Relaxed structures: Fm-3m ThO2(111) on P63/m Si3N4(0001)

4 cells of ThO2(111) on 1 of Si3N4(0001), with [1-10] along [11-20]; the film is strained by −3.9% and −3.9% in the plane and +4.7% along its normal. The learned potential PET-MAD placed the film on the substrate, for up to three pairs of terminations. DFT then relaxed up to 6 Å on each side of the interface, with the rest of the substrate held and the rest of the film rigid, and the same atoms of each slab alone.

The interface (52 N, 48 O, 39 Si and 24 Th atoms), relaxed in r2SCAN+rVV10:
163
Lattice="7.5971 0 0 -3.7985 6.5793 0 0 0 51.2" pbc="T T F"
N -0.004 4.39 6.676
N 5.223 0.261 6.869
N 1.411 1.934 6.875
N 4.756 4.396 6.872
Si 0.042 2.711 7.142
Si -1.481 5.187 7.144
Si 1.431 5.266 7.139
Si 5.189 1.179 8.273
Si 2.226 1.498 8.275
N 3.799 2.194 8.331
Si 3.978 3.906 8.276
N -1.04 2.274 8.371
N 2.345 4.546 8.373
N -1.315 6.343 8.374
N 5.251 0.237 9.794
N 1.377 1.915 9.794
Si -0.185 2.654 9.846
N -0.002 4.386 9.792
N 4.764 4.431 9.795
Si 1.59 5.095 9.848
Si -1.41 5.412 9.848
Si 5.178 1.157 11.257
Si 2.211 1.518 11.257
N -1.023 2.185 11.271
N 3.799 2.193 11.261
Si 4.006 3.905 11.257
N 2.416 4.599 11.271
N -1.394 6.373 11.272
N 5.205 0.201 12.713
N 1.37 1.972 12.713
Si -0.215 2.672 12.713
N 0 4.386 12.713
N 4.821 4.407 12.713
Si 1.592 5.057 12.713
Si -1.377 5.43 12.713
Si 5.176 1.149 14.165
Si 2.206 1.522 14.165
N -1.022 2.172 14.165
N 3.799 2.193 14.165
Si 4.014 3.907 14.165
N 2.428 4.608 14.165
N -1.406 6.378 14.165
N 5.205 0.201 15.616
N 1.37 1.972 15.616
Si -0.215 2.672 15.616
N 0 4.386 15.616
N 4.821 4.407 15.616
Si 1.592 5.057 15.616
Si -1.377 5.43 15.616
Si 5.176 1.149 17.067
Si 2.206 1.522 17.067
N -1.022 2.172 17.067
N 3.799 2.193 17.067
Si 4.014 3.907 17.067
N 2.428 4.608 17.067
N -1.406 6.378 17.067
N 5.205 0.201 18.519
N 1.37 1.972 18.519
Si -0.215 2.672 18.519
N 0 4.386 18.519
N 4.821 4.407 18.519
Si 1.592 5.057 18.519
Si -1.377 5.43 18.519
N 3.798 2.194 19.95
Si 5.179 1.159 19.971
Si 2.212 1.514 19.971
N -1.014 2.179 19.974
Si 4.004 3.907 19.971
N 2.419 4.612 19.974
N -1.405 6.368 19.975
N 5.225 0.237 21.434
N 1.391 1.937 21.434
Si -0.176 2.663 21.411
N 0.001 4.386 21.426
N 4.78 4.407 21.435
Si 1.58 5.095 21.412
Si -1.403 5.4 21.412
N 3.798 2.193 22.82
Si 5.2 1.22 22.899
Si 2.255 1.466 22.899
N -0.967 2.208 22.892
Si 3.941 3.893 22.899
N 2.37 4.637 22.893
N -1.403 6.313 22.892
Si 0.014 2.632 24.239
Si -1.526 5.251 24.239
Si 1.512 5.276 24.239
N 5.203 0.354 24.346
N 1.504 1.897 24.346
N 4.69 4.329 24.346
N 0 4.386 24.394
O -0.411 2.297 25.833
O 2.015 5.074 25.833
O -1.603 5.786 25.833
O 3.799 2.193 26.235
Th 5.591 0.995 26.753
Th 1.866 1.24 26.752
Th 3.94 4.343 26.752
Th 0 4.386 27.021
O 0.001 0 27.55
O -1.847 3.293 27.761
O 1.87 3.333 27.76
O -0.022 6.532 27.761
O 1.885 1.106 29.325
O 5.697 1.078 29.325
O 3.815 4.393 29.325
O 0.001 4.386 29.402
Th 0.001 0 30.177
Th 3.792 0.011 30.224
Th 1.913 3.29 30.224
Th 5.692 3.277 30.224
O 0 2.184 31.077
O 3.799 2.193 31.088
O -1.906 5.487 31.077
O 1.908 5.486 31.077
O 0.001 -0.001 32.699
O 3.799 -0.001 32.699
O -1.899 3.289 32.699
O 1.9 3.289 32.699
Th 0.001 2.192 33.573
Th 3.799 2.192 33.573
Th -1.898 5.482 33.573
Th 1.9 5.482 33.573
O 1.9 1.096 34.444
O 5.698 1.096 34.444
O 0 4.386 34.444
O 3.799 4.386 34.444
O 0.001 2.192 36.078
O 3.799 2.192 36.078
O -1.899 5.482 36.078
O 1.9 5.482 36.078
Th 1.9 1.096 36.951
Th 5.699 1.096 36.951
Th 0.001 4.385 36.951
Th 3.799 4.385 36.951
O 0 0 37.822
O 3.799 0 37.822
O -1.899 3.289 37.822
O 1.9 3.289 37.822
O 1.9 1.096 39.456
O 5.699 1.096 39.456
O 0.001 4.386 39.456
O 3.799 4.386 39.456
Th 1.899 3.288 40.34
Th 5.698 3.288 40.34
Th 0 6.578 40.34
Th 3.798 6.578 40.34
O 0.002 2.193 41.216
O 3.801 2.193 41.216
O -1.897 5.483 41.216
O 1.901 5.483 41.216
O 0.002 0.002 42.754
O 3.8 0.002 42.754
O -1.897 3.291 42.754
O 1.901 3.291 42.754
Th 0.002 2.193 43.652
Th 3.801 2.193 43.652
Th -1.897 5.483 43.652
Th 1.901 5.483 43.652
O 1.899 1.097 44.498
O 5.697 1.097 44.498
O 0 4.387 44.498
O 3.798 4.387 44.498

The strained slab of Fm-3m ThO2(111) alone (48 O and 24 Th atoms), relaxed in r2SCAN+rVV10:
72
Lattice="7.5971 0 0 -3.7985 6.5793 0 0 0 32" pbc="T T F"
O -0.002 2.19 6.767
O 3.796 2.19 6.767
O -1.901 5.48 6.767
O 1.897 5.48 6.767
Th 1.897 1.094 7.617
Th 5.695 1.094 7.617
Th -0.002 4.383 7.617
Th 3.796 4.383 7.617
O 1.897 3.287 8.492
O 5.695 3.287 8.492
O -0.002 6.576 8.492
O 3.796 6.576 8.492
O 1.897 1.094 10.076
O 5.696 1.094 10.076
O -0.002 4.383 10.076
O 3.796 4.383 10.076
Th 1.897 3.287 10.951
Th 5.695 3.287 10.951
Th -0.003 6.576 10.951
Th 3.796 6.576 10.951
O -0.003 2.19 11.817
O 3.796 2.19 11.817
O -1.902 5.48 11.817
O 1.896 5.48 11.817
O 1.897 3.287 13.441
O 5.696 3.287 13.441
O -0.002 6.576 13.441
O 3.796 6.576 13.441
Th -0.002 2.19 14.315
Th 3.796 2.19 14.315
Th -1.901 5.479 14.315
Th 1.897 5.479 14.315
O 1.897 1.094 15.186
O 5.695 1.094 15.186
O -0.003 4.384 15.186
O 3.796 4.384 15.186
O -0.002 2.19 16.82
O 3.796 2.19 16.82
O -1.902 5.48 16.82
O 1.897 5.48 16.82
Th 1.897 1.093 17.693
Th 5.696 1.093 17.693
Th -0.002 4.383 17.693
Th 3.796 4.383 17.693
O 1.897 3.287 18.564
O 5.695 3.287 18.564
O -0.003 6.577 18.564
O 3.796 6.577 18.564
O 1.897 1.094 20.198
O 5.695 1.094 20.198
O -0.002 4.383 20.198
O 3.796 4.383 20.198
Th 1.896 3.286 21.082
Th 5.695 3.286 21.082
Th -0.003 6.576 21.082
Th 3.795 6.576 21.082
O -0.001 2.191 21.958
O 3.798 2.191 21.958
O -1.9 5.48 21.958
O 1.899 5.48 21.958
O 3.797 -0.001 23.496
O 7.596 -0.001 23.496
O 1.898 3.289 23.496
O 5.697 3.289 23.496
Th -0.001 2.191 24.394
Th 3.798 2.191 24.394
Th -1.9 5.481 24.394
Th 1.898 5.481 24.394
O 1.896 1.095 25.24
O 5.694 1.095 25.24
O -0.003 4.384 25.24
O 3.795 4.384 25.24
